Relaxed structures from a DFT study of the aqueous cleavage of the Ge-H bond of GeH2(GeH3)-H (a cluster model of germanium) by HF2⁻; 3 further explicit waters

They can include metastable forms and fragments. Learned potentials proposed many of the starting structures.

The reactants' complex (2 F, 2 Ge, 13 H and 3 O atoms, charge -1, singlet), relaxed in B3LYP-D4 in a continuum of water:
20
pbc="F F F"
Ge 0.826 -0.433 1.894
Ge -0.561 1.517 2.338
H -0.554 1.867 3.841
F 1.854 -1.738 -2.391
F 1.767 0.539 -2.565
O -0.442 -2.741 -1.291
O -1.962 -0.458 -0.708
O -0.375 1.641 -1.488
H 0.037 -1.732 2.156
H 1.317 -0.442 0.436
H 2.061 -0.427 2.82
H -0.04 2.743 1.556
H -2.022 1.266 1.911
H 1.816 -0.627 -2.475
H -0.973 -1.944 -1.064
H 0.386 -2.384 -1.677
H -1.395 0.316 -0.951
H -2.112 -0.361 0.245
H 0.451 1.247 -1.87
H -0.079 2.15 -0.717

The products' complex (2 F, 2 Ge, 13 H and 3 O atoms, charge -1, singlet), relaxed in B3LYP-D4 in a continuum of water:
20
pbc="F F F"
Ge 0.753 -0.945 2.004
Ge -0.823 -1.555 0.253
H -1.097 1.661 -3.104
F -2.245 -0.404 1.126
F 0.566 -2.641 -0.684
O 2.044 -0.646 -1.805
O -1.406 2.022 0.512
O 1.178 1.679 -0.431
H 0.64 -1.951 3.172
H 2.209 -0.976 1.497
H 0.459 0.459 2.57
H -1.016 -0.733 -1.028
H -1.714 -2.795 0.434
H -1.013 1.117 -2.578
H 1.551 -1.408 -1.428
H 1.696 0.134 -1.322
H -1.785 1.136 0.75
H -1.97 2.353 -0.203
H 0.25 1.772 -0.104
H 1.723 1.721 0.369
